Relaxed point defects in BaMg5As4 (P-3m1)

Each is one defect in a periodic cell, named by the atoms that it adds and removes. Nearby atoms may have rearranged, and its site needn't be the most stable one. Unless it was free, the lattice is the bulk crystal's, which may come from another functional.

One Mg vacancy (As56Ba14Mg69, charge -2), loosely relaxed in r2SCAN:
139
Lattice="0 -15.1492 0 -15.3062 3.7873 0 -6.5598 -3.7873 -14.4978" pbc="T T T"
Ba -17.482 -15.159 -14.477
Ba -8.755 -15.169 -14.479
Ba -19.662 -11.368 -14.477
Ba -6.56 -11.344 -14.49
Ba -19.685 -3.776 -14.473
Ba -10.934 -3.804 -14.485
Ba -6.552 -3.791 -14.438
As -19.678 -13.892 -12.26
As -15.305 -13.887 -12.32
As -10.929 -13.889 -12.339
As -6.55 -13.866 -12.317
As -17.474 -10.095 -12.34
As -13.116 -10.115 -12.321
As -8.737 -10.085 -12.317
As -19.676 -6.3 -12.318
As -15.299 -6.327 -12.315
As -10.957 -6.337 -12.339
As -6.558 -6.291 -12.27
As -17.454 -2.541 -12.341
As -13.09 -2.526 -12.293
As -8.713 -2.533 -12.246
Mg -10.887 -16.422 -11.49
Mg -6.543 -16.385 -11.466
Mg -17.505 -12.627 -11.504
Mg -13.121 -12.631 -11.528
Mg -8.751 -12.609 -11.527
Mg -19.654 -8.82 -11.526
Mg -15.284 -8.837 -11.521
Mg -10.935 -8.85 -11.519
Mg -6.554 -8.795 -11.485
Mg -17.476 -5.063 -11.52
Mg -13.123 -5.053 -11.519
Mg -8.781 -5.078 -11.471
Mg -19.633 -1.288 -11.475
Mg -15.278 -1.265 -11.513
Mg -15.303 -13.887 -9.598
Mg -10.944 -13.877 -9.637
Mg -6.545 -13.818 -9.584
Mg -17.455 -10.084 -9.638
Mg -13.109 -10.116 -9.602
Mg -8.736 -10.075 -9.59
Mg -4.365 -10.074 -9.591
Mg -15.298 -6.319 -9.599
Mg -10.973 -6.341 -9.624
Mg -17.432 -2.55 -9.622
Mg -13.094 -2.521 -9.584
Mg -6.552 -6.196 -9.453
Mg -4.427 -2.579 -9.453
Mg -8.649 -2.579 -9.439
As -6.53 -16.275 -8.769
As -17.47 -12.598 -8.813
As -13.115 -12.632 -8.796
As -8.767 -12.599 -8.811
As -4.321 -12.598 -8.809
As -10.94 -8.858 -8.788
As -15.281 -8.843 -8.79
As -6.548 -8.828 -8.788
As -17.469 -5.064 -8.788
As -8.857 -5.12 -8.802
As -4.242 -5.116 -8.807
As -13.131 -5.046 -8.785
As -15.272 -1.251 -8.788
As -10.912 -1.238 -8.801
Mg -8.928 -15.055 -7.266
Mg -4.18 -15.07 -7.281
Mg -15.31 -11.367 -7.256
Mg -13.113 -0.001 -7.25
Mg -10.921 -11.353 -7.24
Mg -6.553 -11.39 -7.206
Mg -17.488 -7.563 -7.24
Mg -13.083 -7.557 -7.237
Mg -8.708 -7.52 -7.244
Mg -4.399 -7.52 -7.244
Mg -15.32 -3.777 -7.229
Mg -10.876 -3.809 -7.238
Mg -17.541 -0.019 -7.234
Mg -6.555 -1.538 -6.031
As -10.955 -13.858 -5.681
As -6.56 -13.927 -5.733
As -17.46 -10.073 -5.684
As -13.122 -10.092 -5.696
As -8.758 -10.137 -5.692
As -4.363 -10.142 -5.69
As -6.564 -6.455 -5.689
As -15.304 -6.304 -5.693
As -10.936 -6.325 -5.694
As -17.509 -2.537 -5.695
As -13.159 -2.528 -5.693
As -8.934 -2.48 -5.708
As -4.179 -2.478 -5.705
As -15.272 1.262 -5.695
Mg -8.659 -5.003 -5.023
Mg -4.467 -5 -5.023
Mg -8.718 -12.654 -4.88
Mg -4.392 -12.66 -4.885
Mg -13.122 -12.607 -4.881
Mg -6.557 -8.897 -4.87
Mg -15.289 -8.816 -4.888
Mg -10.921 -8.839 -4.894
Mg -17.503 -5.051 -4.893
Mg -13.109 -5.046 -4.895
Mg -15.331 -1.264 -4.892
Mg -11.004 -1.233 -4.851
Mg -17.418 -12.593 -4.845
Mg -8.667 -2.445 -3.052
Mg -6.552 -14.058 -3.041
Mg -2.175 -13.879 -2.954
Mg -13.113 -10.092 -2.973
Mg -8.75 -10.135 -2.97
Mg -4.361 -10.138 -2.968
Mg -6.559 -6.357 -3.014
Mg -15.302 -6.3 -2.974
Mg -10.896 -6.296 -3.002
Mg -2.229 -6.295 -3.001
Mg -13.135 -2.52 -2.967
Mg -4.434 -2.446 -3.046
Mg -15.29 1.264 -2.962
Mg -10.926 1.273 -2.95
As -8.717 -12.656 -2.179
As -4.385 -12.662 -2.18
As -13.114 -12.609 -2.16
As -15.292 -8.825 -2.165
As -10.925 -8.835 -2.173
As -2.186 -8.836 -2.17
As -13.109 -5.052 -2.171
As -8.727 -5.027 -2.241
As -4.392 -5.024 -2.236
As -15.324 -1.262 -2.17
As -10.942 -1.253 -2.156
As -6.554 -8.881 -2.145
As -2.164 -1.252 -2.149
As -6.546 -1.29 -2.032
Ba -6.549 -11.405 -0.008
Ba -8.732 -7.557 -0.026
Ba -4.372 -7.554 -0.025
Ba -10.894 -3.774 -0.036
Ba -6.565 -3.793 -0.047
Ba -2.204 -3.776 -0.01
Ba -8.711 -0.022 -0.009
